Relaxed surfaces of CaPtGe (P213)

Miller indices refer to the conventional cell with roughly a = 6.4 Å. A slab's termination, or an adsorbate's site, needn't be the most stable one. Unless it was free, the lattice is the bulk crystal's, which may come from another functional.

A (100) slab (8 Ca, 8 Ge and 8 Pt atoms), relaxed in r2SCAN:
24
Lattice="6.4558 0 0 0 6.4558 0 0 0 26.9983" pbc="T T F"
Ge 0.603 3.485 8.009
Ca 3.974 2.83 8.262
Ge 3.504 6.089 8.767
Pt 5.706 5.212 8.926
Ca 0.947 0.916 9.668
Pt 2.004 4.38 9.743
Pt 4.402 0.976 10.605
Ge 2.887 2.755 11.342
Ca 5.793 3.855 11.388
Ge 5.918 0.475 12.421
Ca 2.562 5.672 12.602
Pt 1.189 2.066 12.935
Pt 5.267 5.294 14.063
Ca 3.894 2.444 14.396
Ge 0.538 3.703 14.577
Ca 0.663 0.627 15.61
Ge 3.569 5.983 15.657
Pt 2.053 4.204 16.393
Pt 4.452 1.153 17.255
Ca 5.509 4.144 17.33
Pt 0.749 1.984 18.072
Ge 2.952 2.862 18.231
Ca 2.482 6.058 18.736
Ge 5.853 0.257 18.99

A (110) slab (12 Ca, 12 Ge and 12 Pt atoms), relaxed in r2SCAN:
36
Lattice="6.4558 0 0 0 9.1298 0 0 0 28.7061" pbc="T T F"
Ca 3.928 6.138 8.124
Ge 0.717 7.043 8.218
Ca 2.658 1.012 8.864
Ge 5.954 1.617 8.966
Pt 5.516 8.421 9.228
Pt 4.483 3.461 9.446
Ge 2.443 4.381 10.218
Pt 2.04 6.759 10.229
Pt 0.812 2.694 10.674
Ca 5.839 5.503 11.045
Ge 3.816 8.237 10.95
Ca 0.724 8.981 11.989
Ca 3.869 2.194 12.171
Ge 0.423 2.911 13.03
Ca 2.54 5.752 13.294
Pt 4.378 8.358 13.263
Ge 5.98 6.72 13.944
Pt 5.283 4.421 13.992
Pt 2.055 2.427 14.714
Ge 2.752 0.127 14.763
Ca 5.767 1.095 15.412
Pt 1.15 7.619 15.443
Ge 3.651 3.936 15.676
Ca 0.641 4.653 16.535
Ca 3.952 6.997 16.717
Ca 2.611 1.344 17.661
Ge 0.589 7.74 17.756
Pt 4.04 4.154 18.032
Pt 5.268 0.089 18.477
Ge 5.671 2.466 18.488
Pt 1.255 3.387 19.26
Pt 2.288 7.556 19.478
Ge 2.726 5.23 19.74
Ca 5.886 5.835 19.842
Ge 3.945 8.934 20.488
Ca 0.7 0.71 20.582

A (201) slab (16 Ca, 16 Ge and 16 Pt atoms), relaxed in r2SCAN with the first 22 atoms held:
48
Lattice="6.4558 0 0 0 14.4355 0 0 0 26.1511" pbc="T T F"
Pt 2.081 9.174 11.006
Ge 3.703 10.911 11.123
Ca 2.424 3.252 11.27
Ca 4.032 14.076 11.275
Ge 5.981 4.543 11.548
Ge 2.753 7.005 11.716
Ca 5.652 8.296 11.994
Ca 0.804 11.908 11.989
Ge 0.475 0.637 12.141
Pt 5.308 2.374 12.258
Pt 1.147 5.678 12.867
Pt 4.375 11.644 13.284
Pt 2.081 0.513 13.893
Ge 3.703 2.25 14.01
Ca 4.032 5.415 14.162
Ca 2.424 9.026 14.157
Ge 5.981 10.317 14.435
Ge 2.753 12.78 14.603
Ca 0.804 3.247 14.876
Ca 5.652 14.071 14.881
Ge 0.475 6.412 15.028
Pt 5.308 8.148 15.145
Ge 3.909 5.312 8.052
Ge 5.857 12.831 8.381
Pt 4.253 0.151 8.46
Pt 2.344 3.559 8.457
Ca 2.476 12.144 8.585
Ge 2.16 1.218 8.662
Ca 3.905 8.378 8.741
Ge 0.664 9.133 9.046
Ca 5.642 2.607 9.068
Ca 0.898 6.053 9.241
Pt 5.409 10.756 9.424
Pt 0.719 14.217 9.902
Pt 4.391 5.876 10.335
Pt 1.163 11.446 15.816
Pt 3.947 3.105 16.25
Pt 2.181 6.567 16.727
Ca 4.126 11.269 16.91
Ca 2.414 0.28 17.084
Ge 3.892 8.189 17.105
Ca 0.677 8.945 17.41
Ge 5.387 1.669 17.489
Ca 5.704 5.179 17.566
Pt 1.025 2.736 17.691
Pt 5.572 13.764 17.694
Ge 2.629 4.491 17.77
Ge 0.681 12.011 18.099

A (211) slab (16 Ca, 16 Ge and 16 Pt atoms), relaxed in r2SCAN with the first 20 atoms held:
48
Lattice="9.1298 0 0 0 11.1817 0 0 0 25.8376" pbc="T T F"
Ge 5.237 2.138 11.19
Ca 7.984 10.718 11.463
Pt 4.565 4.39 11.564
Pt 6.187 8.117 11.739
Ca 2.282 1.392 12.12
Ge 2.282 4.768 12.12
Ca 0 6.99 12.115
Pt 2.282 9.195 12.12
Ge 6.176 5.865 12.508
Ge 4.565 9.592 12.662
Ca 7.993 3.263 12.781
Pt 5.225 0.662 13.056
Ge 0.672 9.592 13.825
Ca 3.419 6.99 14.099
Pt 0 0.662 14.199
Pt 1.623 4.39 14.374
Ge 6.847 1.041 14.755
Ca 4.565 3.263 14.75
Pt 6.847 5.467 14.755
Ca 6.847 8.847 14.755
Ca 8.397 10.66 8.029
Ge 1.063 5.929 8.546
Ca 3.031 3.229 9.112
Pt 8.985 7.899 9.11
Ge 6.629 8.332 9.347
Pt 1.64 0.536 9.405
Pt 6.848 1.578 9.543
Ge 9.119 2.241 9.59
Ca 7.05 5.1 9.633
Ca 4.554 10.673 9.714
Ge 1.59 9.36 9.83
Ca 3.587 7.021 10.34
Pt 0.667 4.406 10.376
Ge 1.655 2.129 15.131
Ge 0.022 5.908 15.342
Ca 3.496 10.736 15.495
Pt 0.711 8.155 15.727
Ca 8.063 3.228 16.576
Ge 5.451 5.901 16.647
Pt 4.583 8.092 16.869
Pt 5.954 0.897 17.009
Ca 9.058 10.784 17.135
Ca 2.507 4.93 17.264
Pt 1.872 1.846 17.444
Pt 5.234 3.657 17.414
Ge 2.317 8.382 17.428
Ge 5.975 9.815 17.684
Ge 4.085 1.738 18.339
